Relaxed structures: Fm-3m Pt(111) on R-3m RbNdO2(0001)

7 cells of Pt(111) on 4 of RbNdO2(0001), with [12-3] along [1-210]; the film is strained by −1.3% and −1.3% in the plane and +2.0% along its normal. The learned potential PET-MAD placed the film on the substrate, for up to three pairs of terminations. DFT then relaxed up to 6 Å on each side of the interface, with the rest of the substrate held and the rest of the film rigid, and the same atoms of each slab alone.

The interface (Nd12O24Pt42Rb12), relaxed in r2SCAN+rVV10:
90
Lattice="-7.2678 0 0 3.6339 -6.2941 0 0 0 48" pbc="T T F"
Rb -2.022 -3.265 7.02
Rb -3.839 -0.118 7.02
O -0.117 -4.261 8.814
O -1.933 -1.114 8.814
O -3.584 -4.165 9.008
O -5.401 -1.018 9.008
Nd 1.809 -5.245 9.961
Nd -0.008 -2.098 9.961
Nd -1.836 -5.252 10.222
Nd -3.653 -2.105 10.222
O 1.747 -3.186 11.305
O -0.07 -0.039 11.305
O 0.038 -6.269 11.399
O -1.779 -3.122 11.399
Rb -3.634 -4.196 13.37
Rb 0 -4.196 13.37
Rb -5.451 -1.049 13.37
Rb -1.817 -1.049 13.37
O -1.817 -5.245 15.436
O 1.817 -5.245 15.436
O -3.634 -2.098 15.436
O 0 -2.098 15.436
Nd -1.817 -3.147 16.63
Nd 1.817 -3.147 16.63
Nd -3.634 0 16.63
Nd 0 0 16.63
O -3.634 -4.196 17.824
O 0 -4.196 17.824
O -5.451 -1.049 17.824
O -1.817 -1.049 17.824
Rb -1.817 -5.245 19.89
Rb 1.817 -5.245 19.89
Rb -3.634 -2.098 19.89
Rb 0 -2.098 19.89
O -1.861 -3.169 21.871
O -3.679 -0.022 21.873
O -3.583 -6.262 21.958
O -5.401 -3.114 21.959
Nd 0.002 -4.19 23.049
Nd -1.814 -1.044 23.047
Nd -3.642 -4.198 23.26
Nd -5.46 -1.05 23.266
O 1.751 -5.28 24.177
O -0.069 -2.134 24.181
O -1.726 -5.188 24.319
O -3.543 -2.042 24.318
Rb 0.166 -6.19 26.251
Rb -1.684 -3.052 26.25
Pt 1.495 -5.032 29.449
Pt -5.255 -2.335 29.438
Pt -0.068 -0.538 29.435
Pt -1.111 -5.931 29.463
Pt -3.185 -4.136 29.45
Pt -0.579 -3.236 29.469
Pt -2.662 -1.437 29.45
Pt -2.649 -5.617 31.781
Pt -0.048 -4.721 31.784
Pt -4.723 -3.816 31.779
Pt -2.126 -2.923 31.782
Pt 0.472 -2.017 31.775
Pt -4.203 -1.124 31.779
Pt -1.605 -0.223 31.773
Pt 0.471 -6.213 34.071
Pt 3.065 -5.312 34.072
Pt -1.606 -4.414 34.076
Pt 0.99 -3.514 34.072
Pt -3.683 -2.615 34.074
Pt -1.086 -1.716 34.07
Pt -5.759 -0.817 34.073
Pt -1.083 -5.91 36.355
Pt 1.513 -5.011 36.355
Pt -3.16 -4.112 36.355
Pt -0.564 -3.212 36.355
Pt -5.236 -2.313 36.355
Pt -2.64 -1.414 36.355
Pt -0.045 -0.515 36.355
Pt -2.639 -5.611 38.65
Pt -0.044 -4.712 38.65
Pt -4.716 -3.813 38.65
Pt -2.12 -2.913 38.65
Pt 0.475 -2.014 38.65
Pt -4.197 -1.115 38.65
Pt -1.601 -0.216 38.65
Pt 0.476 -6.208 40.985
Pt -4.196 -5.309 40.985
Pt -1.601 -4.41 40.985
Pt 0.995 -3.511 40.985
Pt -3.677 -2.612 40.985
Pt -1.081 -1.712 40.985
Pt -5.754 -0.813 40.985

The strained slab of Fm-3m Pt(111) alone (Pt42), relaxed in r2SCAN+rVV10:
42
Lattice="-7.2678 0 0 3.6339 -6.2941 0 0 0 25.6" pbc="T T F"
Pt -1.12 -5.932 7.05
Pt 1.475 -5.033 7.049
Pt -3.197 -4.134 7.05
Pt -0.601 -3.235 7.05
Pt -5.273 -2.336 7.049
Pt -2.678 -1.436 7.05
Pt -0.082 -0.537 7.049
Pt -2.642 -5.606 9.37
Pt -0.046 -4.707 9.37
Pt -4.719 -3.807 9.37
Pt -2.123 -2.908 9.37
Pt 0.473 -2.009 9.37
Pt -4.199 -1.11 9.37
Pt -1.604 -0.211 9.37
Pt 0.493 -6.185 11.662
Pt -4.18 -5.285 11.662
Pt -1.584 -4.386 11.663
Pt 1.012 -3.487 11.662
Pt -3.66 -2.588 11.662
Pt -1.065 -1.689 11.662
Pt -5.737 -0.79 11.662
Pt -1.051 -5.874 13.946
Pt 1.544 -4.975 13.946
Pt -3.128 -4.076 13.946
Pt -0.532 -3.177 13.946
Pt -5.204 -2.278 13.946
Pt -2.609 -1.379 13.946
Pt -0.013 -0.479 13.946
Pt -2.608 -5.575 16.241
Pt -0.012 -4.676 16.241
Pt -4.684 -3.777 16.241
Pt -2.088 -2.878 16.241
Pt 0.507 -1.979 16.241
Pt -4.165 -1.079 16.241
Pt -1.569 -0.18 16.241
Pt 0.508 -6.173 18.576
Pt -4.164 -5.274 18.576
Pt -1.569 -4.374 18.576
Pt 1.027 -3.475 18.576
Pt -3.645 -2.576 18.576
Pt -1.05 -1.677 18.576
Pt -5.722 -0.778 18.576
